Relaxed structures from a DFT study of the intrinsic stacking fault on (111) in a random fcc Cu0.917Zn0.083 alloy

They can include metastable forms and reference structures, such as a clean host or a free molecule. Learned potentials proposed many of the starting structures, and made any amorphous part.

The alloy (Cu66Zn6), relaxed in r2SCAN:
72
Lattice="7.6203 -4.3996 0 0 8.7992 0 -1.2701 0.7333 12.4469" pbc="T T T"
Cu 3.814 -0.742 1.05
Cu 2.523 5.858 1.041
Cu 5.086 5.857 1.047
Cu 6.357 -0.742 1.06
Cu 0.003 1.463 1.061
Cu 2.527 1.478 1.071
Zn 5.079 1.473 1.057
Cu 1.264 3.669 1.062
Cu 3.797 3.68 1.06
Cu 6.353 3.673 1.063
Cu 0.004 5.866 1.061
Cu 1.262 8.058 1.069
Cu 6.363 -2.207 3.124
Cu 0.002 0 3.133
Cu 2.538 0.006 3.131
Cu 5.086 0.006 3.141
Cu 1.267 2.2 3.132
Cu 3.803 2.203 3.147
Cu 6.355 2.207 3.147
Cu -0.002 4.402 3.133
Cu 2.524 4.385 3.137
Cu 5.082 4.384 3.132
Cu 1.255 6.598 3.138
Zn 3.791 6.581 3.107
Zn 5.102 -1.46 5.237
Cu 1.285 0.727 5.183
Cu 3.812 0.742 5.211
Cu 6.364 0.752 5.208
Cu 0.02 2.945 5.19
Cu 2.541 2.931 5.207
Cu 5.079 2.929 5.208
Cu 1.273 5.139 5.207
Cu 3.805 5.114 5.212
Cu 6.351 5.114 5.191
Cu 0.005 7.336 5.207
Cu 2.535 7.334 5.215
Zn 0.022 1.456 7.247
Cu 3.81 -0.731 7.293
Cu 6.366 -0.71 7.292
Cu 2.557 1.467 7.274
Cu 5.084 1.467 7.281
Cu 6.343 3.649 7.273
Cu 1.284 3.684 7.273
Cu 3.81 3.66 7.278
Cu 5.069 5.849 7.289
Cu 0.007 5.873 7.277
Cu 2.543 5.867 7.281
Cu 1.279 8.055 7.276
Cu 2.539 0 9.341
Cu 1.282 2.216 9.344
Cu 3.811 2.202 9.345
Cu 6.349 2.195 9.346
Cu 2.544 4.406 9.345
Cu 1.269 6.599 9.345
Cu -0.009 8.78 9.344
Zn 6.331 -2.187 9.384
Cu 5.074 0.014 9.352
Cu 0.012 4.419 9.354
Cu 5.069 4.384 9.351
Cu 3.794 6.601 9.355
Cu 5.065 -1.459 11.445
Zn 1.263 0.735 11.426
Cu 3.819 0.729 11.411
Cu 6.349 0.734 11.426
Cu 5.088 2.933 11.415
Cu -0.001 2.954 11.441
Cu 2.541 2.952 11.415
Cu 1.272 5.134 11.421
Cu 3.808 5.131 11.424
Cu 6.334 5.123 11.44
Cu -0.009 7.319 11.421
Cu 2.539 7.321 11.419

The alloy (Cu66Zn6), relaxed in r2SCAN:
72
Lattice="7.6203 -4.3996 0 0 8.7992 0 0 -1.4665 12.4492" pbc="T T T"
Cu 6.352 -3.661 1.042
Zn 6.349 0.727 1.049
Cu 5.074 2.932 1.029
Cu 1.278 5.127 1.046
Cu 3.797 5.137 1.029
Cu 0.003 7.337 1.047
Cu 2.533 -1.475 1.055
Cu 5.064 -1.475 1.052
Cu 1.263 0.741 1.063
Cu 3.8 0.736 1.059
Cu 0.006 2.925 1.055
Cu 2.541 2.936 1.051
Cu 3.804 -2.196 3.124
Cu 6.356 -2.185 3.128
Cu 0.014 -0.005 3.121
Cu 2.538 -0.005 3.128
Cu 5.071 -0.006 3.143
Cu 1.271 2.203 3.131
Cu 3.797 2.184 3.135
Cu 6.35 2.192 3.134
Cu 0.005 4.398 3.141
Cu 2.525 4.4 3.131
Zn 5.06 4.388 3.098
Cu 1.27 6.595 3.127
Zn 6.373 -3.658 5.229
Cu 2.555 -1.473 5.185
Cu 5.08 -1.459 5.208
Cu 1.292 0.746 5.192
Cu 3.812 0.731 5.207
Cu 6.349 0.729 5.208
Cu 2.544 2.941 5.209
Cu 5.074 2.915 5.211
Cu 0.015 2.952 5.21
Cu 1.273 5.136 5.207
Cu 3.804 5.134 5.21
Cu 0.003 7.314 5.192
Zn 1.292 -0.743 7.247
Cu 5.079 -2.931 7.289
Cu 3.828 -0.734 7.274
Cu 6.353 -0.733 7.278
Cu 7.614 1.45 7.273
Cu 0.015 1.491 7.291
Cu 2.555 1.484 7.273
Cu 5.081 1.46 7.278
Cu 1.276 3.673 7.28
Cu 3.814 3.667 7.279
Cu 6.339 3.651 7.285
Cu 2.549 5.854 7.274
Cu 3.809 -2.2 9.339
Cu 2.554 0.016 9.345
Cu 5.08 0.002 9.345
Cu 7.618 -0.005 9.346
Cu 3.814 2.205 9.347
Cu 2.541 4.399 9.346
Cu 1.263 6.58 9.345
Zn 7.6 -4.386 9.382
Cu 6.341 -2.184 9.353
Cu 1.283 2.216 9.354
Cu 6.341 2.187 9.352
Cu 5.064 4.403 9.355
Cu 6.336 -3.656 11.444
Zn 2.534 -1.466 11.426
Cu 5.079 -1.465 11.411
Cu 1.272 0.749 11.438
Cu 3.816 0.748 11.417
Cu 6.35 0.735 11.408
Cu 0.005 2.928 11.414
Cu 2.544 2.933 11.417
Cu 5.079 2.937 11.418
Cu 7.606 2.925 11.436
Cu 1.262 5.115 11.418
Cu 3.808 5.125 11.417

The alloy (Cu66Zn6), relaxed in r2SCAN:
72
Lattice="7.6203 -4.3996 0 0 8.7992 0 1.2701 0.7333 12.4473" pbc="T T T"
Cu 5.065 -1.467 1.039
Cu 7.623 -1.476 1.048
Zn 6.351 0.738 1.042
Cu 2.542 2.934 1.045
Cu 5.079 2.947 1.041
Cu 7.629 2.939 1.047
Cu 1.28 5.128 1.04
Cu 3.802 5.127 1.033
Cu 6.352 5.13 1.04
Cu 1.264 0.735 1.06
Cu 3.803 0.743 1.053
Cu 2.536 7.324 1.054
Cu 7.627 -2.944 3.117
Cu 3.798 -0.722 3.12
Cu 6.346 -0.727 3.123
Cu 2.537 1.468 3.118
Cu 5.075 1.475 3.128
Cu 7.63 1.468 3.129
Cu 1.277 3.67 3.111
Cu 3.807 3.657 3.115
Cu 6.359 3.652 3.121
Cu 2.53 5.863 3.12
Zn 5.076 5.862 3.122
Cu 1.271 8.061 3.122
Cu 5.072 -1.461 5.212
Zn 7.627 -1.466 5.201
Cu 1.271 0.713 5.187
Cu 3.826 0.727 5.182
Cu 6.35 0.745 5.204
Cu 2.557 2.943 5.187
Cu 5.083 2.934 5.203
Cu 7.62 2.93 5.203
Cu 1.279 5.148 5.203
Cu 3.804 5.132 5.21
Cu 6.349 5.114 5.212
Cu 2.542 7.331 5.202
Zn 2.561 1.455 7.244
Cu 7.608 -2.947 7.282
Cu 3.817 -0.748 7.276
Cu 6.35 -0.731 7.284
Cu 5.097 1.466 7.276
Cu 7.622 1.467 7.276
Cu 1.28 3.687 7.281
Cu 3.824 3.681 7.275
Cu 6.35 3.661 7.281
Cu 2.544 5.871 7.28
Cu 5.08 5.865 7.28
Cu 1.261 8.049 7.274
Cu 6.333 -2.197 9.35
Cu 2.532 -0.02 9.344
Cu 5.079 -0.003 9.337
Cu 7.611 0.014 9.347
Cu 3.824 2.215 9.344
Cu 6.351 2.202 9.344
Cu 5.084 4.404 9.348
Cu 1.267 6.595 9.345
Cu 3.808 6.598 9.348
Zn 1.251 2.212 9.379
Cu 2.552 4.415 9.35
Cu 7.61 4.388 9.351
Cu 5.077 -1.476 11.418
Cu 7.605 -1.459 11.439
Cu 1.257 0.726 11.435
Zn 3.807 0.733 11.423
Cu 6.351 0.735 11.405
Cu 2.543 2.948 11.438
Cu 5.09 2.95 11.419
Cu 7.62 2.939 11.408
Cu 1.274 5.128 11.409
Cu 3.813 5.133 11.417
Cu 6.349 5.138 11.419
Cu 2.532 7.316 11.42

The alloy (Cu66Zn6), relaxed in r2SCAN:
72
Lattice="7.6203 -4.3996 0 0 8.7992 0 -1.2701 0.7333 12.4477" pbc="T T T"
Cu 5.065 -1.465 1.032
Zn 6.348 0.74 1.041
Cu -0.001 2.923 1.046
Cu 2.535 2.932 1.048
Cu 5.075 2.948 1.041
Cu 1.276 5.125 1.042
Cu 3.794 5.124 1.023
Cu 6.353 5.13 1.032
Cu 0.008 7.339 1.048
Cu 1.264 0.734 1.063
Cu 3.801 0.743 1.056
Cu 2.536 7.323 1.054
Cu 1.273 -0.735 3.119
Cu 3.799 -0.72 3.119
Cu 6.35 -0.722 3.118
Cu 0.008 1.462 3.115
Cu 2.539 1.466 3.119
Cu 5.072 1.475 3.128
Cu 1.266 3.667 3.113
Cu 3.795 3.651 3.111
Cu 6.354 3.653 3.112
Cu 0.006 5.872 3.124
Cu 2.52 5.862 3.115
Zn 5.054 5.852 3.085
Zn 6.349 -2.179 5.2
Cu 2.539 0.004 5.192
Cu 5.072 0.019 5.196
Cu 1.295 2.207 5.18
Cu 3.814 2.203 5.193
Cu 6.354 2.195 5.192
Cu 0.012 4.416 5.191
Cu 2.547 4.402 5.189
Cu 5.077 4.383 5.193
Cu 1.273 6.598 5.193
Cu 3.79 6.605 5.196
Cu 0.007 8.779 5.182
Cu 3.821 -0.736 7.27
Cu 6.354 -0.709 7.28
Zn 0.05 1.439 7.274
Cu 2.57 1.464 7.271
Cu 5.085 1.472 7.272
Cu 1.284 3.68 7.27
Cu 3.809 3.666 7.273
Cu 6.347 3.651 7.27
Cu 0.004 5.87 7.274
Cu 2.541 5.861 7.272
Cu 5.065 5.857 7.274
Cu 1.289 8.042 7.271
Cu 2.544 -0.004 9.335
Cu 5.071 0.016 9.346
Cu 1.292 2.215 9.35
Cu 3.814 2.205 9.345
Cu 6.349 2.194 9.347
Cu 2.545 4.405 9.349
Cu 5.072 4.388 9.348
Cu 1.27 6.594 9.349
Cu 3.792 6.601 9.345
Cu -0.003 8.773 9.349
Zn 6.333 -2.189 9.375
Cu 0.011 4.413 9.351
Cu 5.064 -1.459 11.43
Zn 1.268 0.732 11.425
Cu 3.81 0.737 11.404
Cu 6.354 0.727 11.41
Cu 0.002 2.946 11.438
Cu 5.081 2.94 11.409
Cu 2.55 2.95 11.421
Cu 1.271 5.129 11.416
Cu 3.81 5.138 11.415
Cu 6.34 5.124 11.434
Cu -0.007 7.313 11.421
Cu 2.537 7.323 11.414

The alloy (Cu66Zn6), relaxed in r2SCAN:
72
Lattice="7.6203 -4.3996 0 0 8.7992 0 0 -1.4665 12.4502" pbc="T T T"
Cu 6.354 -3.671 1.029
Cu 5.067 -1.467 1.029
Zn 6.349 0.738 1.043
Cu 0 2.922 1.043
Cu 2.536 2.931 1.045
Cu 5.073 2.945 1.042
Cu 1.277 5.126 1.042
Cu 3.795 5.122 1.022
Cu 0.008 7.337 1.048
Cu 2.537 -1.478 1.052
Cu 1.264 0.733 1.053
Cu 3.8 0.743 1.055
Zn 5.061 -2.949 3.084
Cu 1.274 -0.733 3.116
Cu 3.805 -0.724 3.113
Cu 6.354 -0.727 3.121
Cu 0.01 1.46 3.111
Cu 2.537 1.467 3.114
Cu 5.074 1.472 3.13
Cu 1.267 3.669 3.111
Cu 3.796 3.652 3.113
Cu 6.354 3.653 3.112
Cu 0.006 5.872 3.128
Cu 2.524 5.863 3.116
Cu 3.803 -2.197 5.19
Zn 6.37 -2.189 5.221
Cu 0.003 -0.016 5.177
Cu 2.554 -0.001 5.172
Cu 5.081 0.012 5.19
Cu 1.291 2.217 5.171
Cu 3.812 2.202 5.187
Cu 6.351 2.198 5.189
Cu 0.014 4.419 5.19
Cu 2.544 4.406 5.185
Cu 5.076 4.382 5.191
Cu 1.276 6.603 5.187
Zn 1.291 0.746 7.236
Cu 6.336 -3.674 7.274
Cu 2.548 -1.472 7.26
Cu 5.073 -1.458 7.276
Cu 3.831 0.738 7.261
Cu 6.356 0.733 7.265
Cu 5.084 2.929 7.263
Cu 7.619 2.917 7.256
Cu 0.013 2.955 7.28
Cu 2.556 2.951 7.26
Cu 1.278 5.134 7.261
Cu 3.811 5.134 7.262
Cu 3.815 -2.209 9.333
Cu 6.344 -2.189 9.347
Cu 2.558 0.005 9.34
Cu 5.082 0.002 9.343
Cu 7.617 0.003 9.347
Cu 1.278 2.213 9.35
Cu 3.808 2.202 9.345
Cu 6.338 2.188 9.343
Cu 2.537 4.399 9.343
Cu 5.059 4.396 9.344
Cu 1.267 6.581 9.336
Zn 7.603 -4.411 9.371
Cu 6.336 -3.663 11.429
Zn 2.539 -1.471 11.421
Cu 5.081 -1.465 11.409
Cu 1.27 0.745 11.434
Cu 3.817 0.748 11.421
Cu 6.348 0.739 11.412
Cu 0.003 2.928 11.413
Cu 2.539 2.93 11.418
Cu 5.077 2.934 11.418
Cu 7.608 2.919 11.434
Cu 1.262 5.115 11.421
Cu 3.807 5.12 11.417

The alloy (Cu66Zn6), relaxed in r2SCAN:
72
Lattice="7.6203 -4.3996 0 0 8.7992 0 1.2701 0.7333 12.4494" pbc="T T T"
Cu 5.071 -1.469 1.029
Cu 7.623 -1.475 1.043
Cu 1.266 0.735 1.048
Zn 6.35 0.738 1.04
Cu 2.534 2.932 1.045
Cu 5.071 2.943 1.045
Cu 7.627 2.941 1.046
Cu 1.276 5.129 1.045
Cu 3.791 5.122 1.027
Cu 6.353 5.129 1.03
Cu 3.802 0.741 1.052
Cu 2.536 7.324 1.05
Cu 7.631 -2.94 3.105
Cu 3.806 -0.725 3.11
Cu 6.355 -0.729 3.121
Cu 2.538 1.465 3.111
Cu 5.074 1.47 3.128
Cu 7.626 1.472 3.126
Cu 1.268 3.668 3.112
Cu 3.795 3.651 3.115
Cu 6.352 3.651 3.112
Zn 5.059 5.85 3.088
Cu 2.524 5.864 3.116
Cu 1.273 8.066 3.111
Zn 6.373 -2.193 5.219
Cu 2.554 -0.006 5.167
Cu 5.082 0.009 5.19
Cu 7.635 0.019 5.19
Cu 1.291 2.211 5.171
Cu 3.811 2.198 5.187
Cu 6.35 2.196 5.19
Cu 2.544 4.404 5.186
Cu 5.075 4.381 5.195
Cu 7.622 4.381 5.172
Cu 1.275 6.603 5.187
Cu 3.804 6.601 5.192
Zn 1.292 0.723 7.232
Cu 5.078 -1.464 7.273
Cu 7.636 -1.443 7.273
Cu 3.828 0.733 7.254
Cu 6.356 0.735 7.259
Cu 2.554 2.949 7.253
Cu 5.081 2.927 7.258
Cu 7.616 2.917 7.254
Cu 1.278 5.139 7.256
Cu 3.812 5.133 7.26
Cu 6.338 5.116 7.271
Cu 2.551 7.32 7.257
Cu 3.804 -0.738 9.329
Cu 6.34 -0.717 9.335
Cu 2.548 1.479 9.33
Cu 5.086 1.473 9.323
Cu 7.624 1.467 9.33
Cu 1.279 3.685 9.339
Cu 3.812 3.668 9.331
Cu 6.342 3.653 9.337
Cu 2.54 5.866 9.331
Cu 5.061 5.864 9.339
Cu 1.273 8.052 9.337
Zn 7.599 -2.921 9.368
Cu 5.082 -1.479 11.415
Cu 7.621 -1.452 11.425
Cu 1.267 0.73 11.425
Zn 3.812 0.731 11.414
Cu 6.354 0.738 11.402
Cu 2.533 2.944 11.419
Cu 5.08 2.944 11.417
Cu 7.617 2.944 11.408
Cu 1.275 5.136 11.407
Cu 3.801 5.129 11.412
Cu 6.336 5.129 11.429
Cu 2.534 7.318 11.417

The alloy (Cu66Zn6), relaxed in r2SCAN:
72
Lattice="7.6176 -4.398 0 0 8.7961 0 -1.2696 0.733 12.4448" pbc="T T T"
Cu -0.006 1.466 1.046
Cu 2.549 1.46 1.043
Cu 1.286 3.659 1.044
Cu 5.08 -2.929 1.061
Cu 1.279 -0.717 1.056
Cu 3.812 -0.735 1.059
Cu 6.346 -0.748 1.057
Cu 5.071 1.46 1.069
Cu 3.818 3.666 1.054
Cu 6.343 3.685 1.072
Zn 0.028 5.854 1.09
Cu 2.563 5.87 1.056
Cu 3.816 -2.195 3.135
Cu 6.336 -2.208 3.136
Cu 2.552 -0.007 3.128
Cu 5.082 -0.007 3.133
Zn 1.271 2.193 3.124
Cu 3.822 2.199 3.126
Cu 6.342 2.201 3.147
Cu -0.011 4.39 3.141
Cu 2.555 4.41 3.12
Cu 5.076 4.399 3.135
Cu 1.284 6.614 3.14
Cu -0.009 8.785 3.133
Cu 2.548 -1.455 5.207
Cu 5.081 -1.467 5.205
Cu 1.253 0.711 5.192
Cu 3.818 0.728 5.185
Cu 6.337 0.728 5.207
Cu -0.014 2.916 5.218
Cu 2.551 2.934 5.195
Cu 5.075 2.933 5.2
Zn 1.269 5.134 5.212
Cu 3.821 5.139 5.203
Cu 6.339 5.124 5.206
Cu -0.013 7.333 5.209
Zn 2.51 1.447 7.238
Cu 5.076 -2.926 7.274
Cu 3.814 -0.743 7.272
Cu 6.345 -0.733 7.281
Cu -0.024 1.457 7.278
Cu 5.086 1.463 7.263
Cu 1.259 3.665 7.29
Cu 3.81 3.681 7.267
Cu 6.339 3.664 7.273
Cu -0.009 5.863 7.291
Cu 2.545 5.869 7.289
Cu 1.253 8.041 7.279
Cu 3.809 -2.195 9.347
Cu 6.345 -2.193 9.343
Cu 2.529 -0.02 9.349
Cu 5.082 -0.01 9.344
Zn 3.802 2.198 9.343
Cu 6.36 2.2 9.344
Cu 5.083 4.421 9.336
Cu -0.003 8.796 9.345
Cu 1.247 2.198 9.356
Cu -0.001 4.398 9.35
Cu 2.531 4.411 9.35
Cu 1.272 6.593 9.351
Cu 6.36 -3.646 11.416
Cu 2.546 -1.466 11.423
Cu 5.079 -1.466 11.418
Cu 1.276 0.733 11.421
Cu 3.805 0.72 11.43
Cu 6.353 0.722 11.416
Cu -0.003 2.934 11.419
Cu 2.522 2.94 11.43
Zn 5.084 2.962 11.437
Cu 1.27 5.136 11.421
Cu 3.804 5.152 11.423
Cu 0.024 7.336 11.415

The alloy (Cu66Zn6), relaxed in r2SCAN:
72
Lattice="7.6176 -4.398 0 0 8.7961 0 0 -1.466 12.4448" pbc="T T T"
Cu 6.35 -3.663 1.047
Cu 2.553 -1.462 1.034
Cu 5.082 -1.471 1.045
Cu 7.608 -1.476 1.043
Cu 1.268 0.742 1.036
Cu 3.819 0.739 1.041
Cu 2.543 2.926 1.047
Zn 1.27 5.13 1.049
Cu 3.824 5.13 1.045
Cu 6.339 0.725 1.064
Cu 5.076 2.944 1.063
Cu 0.011 7.355 1.068
Cu 7.603 -4.394 3.136
Cu 3.815 -2.209 3.124
Cu 6.348 -2.204 3.125
Zn 2.537 0 3.12
Cu 5.089 -0.004 3.125
Cu 7.61 -0.009 3.138
Cu 1.256 2.206 3.119
Cu 3.825 2.208 3.119
Cu 6.349 2.198 3.136
Cu 2.549 4.405 3.129
Cu 5.083 4.402 3.131
Cu 1.258 6.59 3.138
Cu 6.347 -3.664 5.207
Cu 2.522 -1.486 5.192
Cu 5.086 -1.473 5.187
Cu 7.605 -1.472 5.205
Cu 1.255 0.722 5.214
Cu 3.822 0.734 5.194
Cu 6.347 0.733 5.201
Zn 2.538 2.933 5.206
Cu 5.091 2.94 5.206
Cu 7.609 2.929 5.209
Cu 1.255 5.133 5.207
Cu 3.815 5.141 5.206
Zn 3.781 -0.752 7.238
Cu 5.082 -2.943 7.274
Cu 7.614 -2.934 7.279
Cu 1.248 -0.739 7.277
Cu 6.357 -0.737 7.263
Cu 2.529 1.466 7.288
Cu 5.082 1.482 7.266
Cu 7.611 1.464 7.273
Cu 1.261 3.662 7.285
Cu 3.813 3.669 7.288
Cu 6.347 3.671 7.275
Cu 2.524 5.842 7.277
Cu 6.353 -2.211 9.343
Cu 0 0.004 9.346
Zn 5.077 -0.001 9.345
Cu 1.27 2.2 9.348
Cu 3.805 2.21 9.347
Cu 6.356 2.218 9.34
Cu 0.015 4.397 9.342
Cu 2.54 4.394 9.348
Cu 5.081 4.399 9.348
Cu 1.269 6.599 9.343
Cu 3.801 -2.218 9.351
Cu 2.521 0 9.358
Cu 6.35 -3.667 11.413
Cu 2.545 -1.461 11.417
Cu 5.076 -1.483 11.426
Cu 1.27 0.739 11.416
Cu 3.799 0.74 11.427
Cu 0.002 2.919 11.409
Cu 2.547 2.932 11.41
Cu 5.079 2.945 11.417
Cu 1.291 5.144 11.406
Cu 3.816 5.128 11.415
Cu 0.014 7.351 11.415
Zn 6.373 0.751 11.456

The alloy (Cu66Zn6), relaxed in r2SCAN:
72
Lattice="7.6176 -4.398 0 0 8.7961 0 1.2696 0.733 12.4457" pbc="T T T"
Cu 5.084 -1.472 1.042
Cu 7.61 -1.48 1.04
Cu 1.268 0.734 1.031
Cu 3.819 0.732 1.038
Cu 2.542 2.933 1.033
Zn 1.271 5.136 1.044
Cu 3.821 5.136 1.039
Cu 6.35 5.13 1.041
Cu 2.553 7.346 1.038
Cu 6.34 0.722 1.059
Cu 5.075 2.938 1.058
Cu 7.628 2.953 1.063
Cu 7.607 -2.935 3.116
Cu 3.82 -0.746 3.113
Cu 6.348 -0.738 3.121
Zn 2.536 1.465 3.116
Cu 5.089 1.464 3.121
Cu 7.609 1.474 3.13
Cu 1.258 3.668 3.128
Cu 3.809 3.671 3.111
Cu 6.349 3.669 3.119
Cu 2.539 5.874 3.119
Cu 5.088 5.866 3.108
Cu 1.268 8.058 3.124
Cu 5.083 -1.458 5.2
Cu 7.617 -1.469 5.204
Cu 1.254 0.728 5.21
Cu 3.797 0.717 5.187
Cu 6.357 0.723 5.187
Cu 2.531 2.926 5.211
Cu 5.084 2.93 5.185
Cu 7.615 2.93 5.197
Cu 1.259 5.13 5.2
Zn 3.811 5.135 5.2
Cu 6.358 5.136 5.199
Cu 2.527 7.337 5.203
Zn 5.051 1.447 7.237
Cu 7.615 -2.927 7.276
Cu 3.794 -0.752 7.278
Cu 6.351 -0.746 7.275
Cu 2.516 1.46 7.278
Cu 7.626 1.461 7.265
Cu 1.267 3.663 7.278
Cu 3.799 3.667 7.285
Cu 6.351 3.679 7.264
Cu 2.532 5.862 7.282
Cu 5.085 5.868 7.285
Cu 1.263 8.061 7.275
Cu 6.35 -2.199 9.348
Cu 2.539 0.002 9.344
Cu 7.622 -0.014 9.343
Cu 1.268 2.203 9.347
Zn 6.347 2.198 9.347
Cu 2.539 4.397 9.345
Cu 5.074 4.409 9.345
Cu 7.625 4.416 9.339
Cu 1.286 6.595 9.339
Cu 3.811 6.594 9.344
Cu 5.07 -0.018 9.353
Cu 3.791 2.2 9.353
Cu 5.084 -1.467 11.417
Cu 7.618 -1.469 11.417
Cu 3.814 0.739 11.417
Cu 6.348 0.717 11.428
Cu 1.282 0.752 11.415
Cu 2.539 2.936 11.415
Cu 5.069 2.938 11.427
Cu 1.273 5.117 11.407
Cu 3.816 5.132 11.404
Cu 6.346 5.143 11.418
Cu 2.563 7.343 11.406
Zn 7.644 2.948 11.454

The alloy (Cu66Zn6), relaxed in r2SCAN:
72
Lattice="7.6176 -4.398 0 0 8.7961 0 -1.2696 0.733 12.4423" pbc="T T T"
Cu 5.084 -1.473 1.044
Cu 2.554 -1.447 1.04
Cu 1.269 0.735 1.031
Cu 3.821 0.731 1.038
Cu -0.008 2.917 1.039
Cu 2.543 2.934 1.03
Zn 1.272 5.137 1.043
Cu 3.82 5.137 1.041
Cu 6.347 5.128 1.045
Cu 6.341 0.721 1.063
Cu 5.075 2.936 1.06
Cu 0.008 7.35 1.066
Cu 5.081 -2.932 3.111
Cu 3.823 -0.741 3.11
Cu 6.345 -0.74 3.118
Cu -0.018 1.458 3.11
Zn 2.54 1.465 3.112
Cu 5.094 1.465 3.121
Cu 1.251 3.666 3.114
Cu 3.817 3.678 3.107
Cu 6.347 3.665 3.12
Cu -0.008 5.869 3.131
Cu 2.546 5.881 3.116
Cu 1.266 8.057 3.116
Cu 3.817 -2.194 5.19
Cu 6.34 -2.2 5.188
Cu 2.54 -0.028 5.182
Cu 5.076 -0.003 5.189
Cu 1.236 2.195 5.185
Cu 3.829 2.197 5.186
Cu 6.349 2.204 5.196
Cu -0.023 4.399 5.192
Zn 2.533 4.402 5.194
Cu 5.094 4.401 5.187
Cu 1.26 6.602 5.193
Cu -0.003 8.793 5.19
Zn 2.512 1.447 7.231
Cu 5.074 -2.93 7.271
Cu 3.812 -0.746 7.27
Cu 6.345 -0.739 7.271
Cu -0.029 1.462 7.272
Cu 5.095 1.456 7.262
Cu 1.251 3.67 7.279
Cu 3.82 3.676 7.269
Cu 6.344 3.662 7.27
Cu 0 5.859 7.269
Cu 2.538 5.875 7.281
Cu 1.253 8.048 7.273
Cu 3.81 -2.2 9.349
Cu 6.345 -2.195 9.347
Cu -0.001 0.003 9.342
Cu 2.532 -0.019 9.35
Cu 5.085 -0.016 9.342
Cu 1.251 2.201 9.348
Zn 3.81 2.195 9.343
Cu 6.368 2.197 9.338
Cu -0.002 4.4 9.343
Cu 2.536 4.409 9.343
Cu 5.087 4.416 9.342
Cu 1.271 6.596 9.344
Cu 6.361 -3.646 11.414
Cu 2.545 -1.468 11.415
Cu 5.079 -1.47 11.416
Cu 1.276 0.74 11.412
Cu 3.81 0.715 11.424
Cu 6.351 0.72 11.407
Cu 0 2.937 11.41
Cu 2.53 2.937 11.422
Cu 1.277 5.133 11.399
Cu 3.807 5.142 11.419
Cu 0.023 7.345 11.406
Zn 5.105 2.946 11.453

The alloy (Cu66Zn6), relaxed in r2SCAN:
72
Lattice="7.6176 -4.398 0 0 8.7961 0 0 -1.466 12.4444" pbc="T T T"
Cu 6.348 -3.669 1.045
Cu 5.084 -1.473 1.044
Cu 7.611 -1.483 1.038
Cu 2.553 -1.448 1.039
Cu 1.269 0.734 1.031
Cu 3.821 0.731 1.03
Cu 2.545 2.934 1.027
Zn 1.272 5.136 1.043
Cu 3.82 5.137 1.039
Cu 6.34 0.72 1.06
Cu 5.075 2.937 1.055
Cu 0.007 7.349 1.065
Cu 5.081 -2.929 3.111
Cu 7.604 -2.939 3.114
Cu 1.263 -0.74 3.116
Cu 3.82 -0.738 3.108
Cu 6.348 -0.741 3.116
Zn 2.541 1.465 3.106
Cu 5.091 1.468 3.117
Cu 7.608 1.469 3.131
Cu 1.253 3.663 3.115
Cu 3.818 3.681 3.104
Cu 6.346 3.666 3.12
Cu 2.545 5.882 3.115
Cu 7.611 -4.402 5.186
Cu 3.815 -2.189 5.183
Cu 6.348 -2.202 5.182
Cu 2.526 -0.016 5.177
Cu 5.085 -0.004 5.172
Cu 7.603 -0.002 5.188
Cu 1.253 2.187 5.196
Cu 3.82 2.208 5.179
Cu 6.346 2.204 5.191
Zn 2.534 4.405 5.192
Cu 5.089 4.407 5.184
Cu 1.256 6.604 5.187
Cu 5.083 -1.485 7.248
Zn 3.783 0.742 7.228
Cu 6.347 -3.668 7.258
Cu 2.529 -1.482 7.26
Cu 7.609 -1.466 7.262
Cu 1.246 0.728 7.262
Cu 6.356 0.739 7.254
Cu 2.524 2.938 7.271
Cu 5.081 2.947 7.262
Cu 7.615 2.934 7.262
Cu 1.258 5.138 7.274
Cu 3.814 5.132 7.272
Cu 7.615 -4.399 9.342
Cu 3.8 -2.214 9.345
Cu 6.355 -2.221 9.338
Cu 2.521 -0.004 9.343
Zn 5.08 -0.026 9.336
Cu 1.27 2.195 9.339
Cu 3.808 2.211 9.34
Cu 6.354 2.212 9.339
Cu 0.019 4.39 9.337
Cu 2.541 4.399 9.341
Cu 5.079 4.398 9.344
Cu 1.266 6.6 9.34
Cu 6.349 -3.672 11.417
Cu 2.544 -1.461 11.413
Cu 5.08 -1.488 11.423
Cu 1.271 0.735 11.411
Cu 3.802 0.736 11.418
Zn 6.374 0.744 11.449
Cu 0.004 2.914 11.408
Cu 2.547 2.933 11.4
Cu 5.077 2.943 11.419
Cu 1.292 5.144 11.408
Cu 3.814 5.13 11.417
Cu 0.013 7.347 11.418
